Relaxed crystal structures

Cd2Co3O8 (P-1), relaxed in r2SCAN+U:
{"group": "P-1", "cell": {"a": 4.875, "b": 5.705, "c": 6.05, "alpha": 62.56, "beta": 72.63, "gamma": 89.77}, "sites": [["Cd", "2i", 0.17, 0.7166, 0.5563], ["Co", "1a", 0, 0, 0], ["Co", "2i", 0.4935, 0.2563, 0.9992], ["O", "2i", 0.1082, 0.6806, 0.1973], ["O", "2i", 0.1123, 0.1237, 0.201], ["O", "2i", 0.407, 0.0916, 0.8053], ["O", "2i", 0.46, 0.5925, 0.7938]]}

Cd2CoO4 (Fddd), relaxed in r2SCAN+U:
{"group": "Fddd", "origin": 2, "cell": {"a": 6.258, "b": 11.879, "c": 10.049}, "sites": [["Co", "8a", 0.125, 0.125, 0.125], ["Cd", "16g", 0.125, 0.125, 0.4414], ["O", "32h", 0.9606, 0.0484, 0.2394]]}

Co5O8 (R-3m), relaxed in r2SCAN+U:
{"group": "R-3m", "cell": {"a": 5.631, "c": 14.091}, "sites": [["Co", "6c", 0, 0, 0.3788], ["Co", "9d", 0.5, 0, 0.5], ["O", "6c", 0, 0, 0.2395], ["O", "18h", 0.1533, 0.8467, 0.0978]]}

Cd2CoO4 (Imma), relaxed in r2SCAN+U:
{"group": "Imma", "cell": {"a": 6.09, "b": 6.027, "c": 9.414}, "sites": [["Co", "4a", 0, 0, 0], ["Cd", "4d", 0.25, 0.25, 0.75], ["Cd", "4e", 0, 0.25, 0.3607], ["O", "8h", 0, 0.0012, 0.1956], ["O", "8i", 0.2048, 0.25, -0.0023]]}

Cd2CoO4 (Fd-3m), relaxed in r2SCAN+U:
{"group": "Fd-3m", "origin": 2, "cell": {"a": 8.916}, "sites": [["Co", "8a", 0.125, 0.125, 0.125], ["Cd", "16d", 0.5, 0.5, 0.5], ["O", "32e", 0.2426, 0.2426, 0.2426]]}

Cd3CoO5 (P4/nmm), relaxed in r2SCAN+U:
{"group": "P4/nmm", "origin": 2, "cell": {"a": 6.889, "c": 5.182}, "sites": [["Co", "2a", 0.75, 0.25, 0], ["Cd", "4e", 0, 0, 0.5], ["Cd", "2c", 0.25, 0.25, 0.0363], ["O", "8i", 0.25, 0.5497, 0.2184], ["O", "2c", 0.25, 0.25, 0.6259]]}

CdCoO3 (P-1), relaxed in r2SCAN+U:
{"group": "P-1", "cell": {"a": 5.033, "b": 5.038, "c": 5.702, "alpha": 115.21, "beta": 90.59, "gamma": 119.55}, "sites": [["Cd", "2i", 0.1361, 0.2657, 0.4004], ["Co", "2i", 0.3325, 0.6775, 0.0117], ["O", "2i", 0.0649, 0.7483, 0.2116], ["O", "2i", 0.3115, 0.8439, 0.7856], ["O", "2i", 0.4699, 0.5278, 0.2129]]}
